Relaxed crystal structures

CsCuPdF6 (Imma), relaxed in r2SCAN:
{"group": "Imma", "cell": {"a": 7.419, "b": 7.445, "c": 10.483}, "sites": [["Cs", "4e", 0, 0.25, 0.6072], ["Pd", "4a", 0, 0, 0], ["Cu", "4c", 0.25, 0.25, 0.25], ["F", "4e", 0, 0.25, 0.9165], ["F", "4e", 0, 0.25, 0.3032], ["F", "16j", 0.2082, 0.0661, 0.1244]]}

CsCuNiF6 (Imma), relaxed in r2SCAN:
{"group": "Imma", "cell": {"a": 7.226, "b": 7.128, "c": 10.196}, "sites": [["Cs", "4e", 0, 0.25, 0.6263], ["Ni", "4a", 0, 0, 0], ["Cu", "4c", 0.25, 0.25, 0.25], ["F", "4e", 0, 0.25, 0.9313], ["F", "4e", 0, 0.25, 0.3181], ["F", "16j", 0.1933, 0.0586, 0.1258]]}

CsCu2NiF9 (Cmmm), relaxed in r2SCAN:
{"group": "Cmmm", "cell": {"a": 7.344, "b": 12.584, "c": 3.802}, "sites": [["Cs", "2d", 0, 0, 0.5], ["Ni", "2b", 0.5, 0, 0], ["Cu", "4e", 0.25, 0.25, 0], ["F", "2c", 0.5, 0, 0.5], ["F", "4f", 0.25, 0.25, 0.5], ["F", "4i", 0, 0.205, 0], ["F", "8p", 0.3057, 0.1037, 0]]}

CsMnFe2F9 (Cmmm), relaxed in r2SCAN:
{"group": "Cmmm", "cell": {"a": 7.578, "b": 13.022, "c": 3.917}, "sites": [["Cs", "2d", 0, 0, 0.5], ["Mn", "2b", 0.5, 0, 0], ["Fe", "4e", 0.25, 0.25, 0], ["F", "2c", 0.5, 0, 0.5], ["F", "4f", 0.25, 0.25, 0.5], ["F", "4i", 0, 0.2088, 0], ["F", "8p", 0.3008, 0.1046, 0]]}

CsMnFeF6 (Imma), relaxed in r2SCAN:
{"group": "Imma", "cell": {"a": 7.475, "b": 7.467, "c": 10.507}, "sites": [["Cs", "4e", 0, 0.25, 0.6239], ["Mn", "4a", 0, 0, 0], ["Fe", "4c", 0.25, 0.25, 0.25], ["F", "4e", 0, 0.25, 0.921], ["F", "4e", 0, 0.25, 0.311], ["F", "16j", 0.2018, 0.0652, 0.1256]]}

CsMnFe3F12 (R3m), relaxed in r2SCAN:
{"group": "R3m", "cell": {"a": 7.389, "c": 18.176}, "sites": [["Cs", "3a", 0, 0, 0.375], ["Mn", "3a", 0, 0, 0.0007], ["Fe", "9b", 0.4998, 0.5002, 0.5014], ["F", "9b", 0.1248, 0.8752, 0.1863], ["F", "9b", 0.8741, 0.1259, 0.8158], ["F", "9b", 0.1325, 0.8675, 0.9372], ["F", "9b", 0.8697, 0.1303, 0.0663]]}
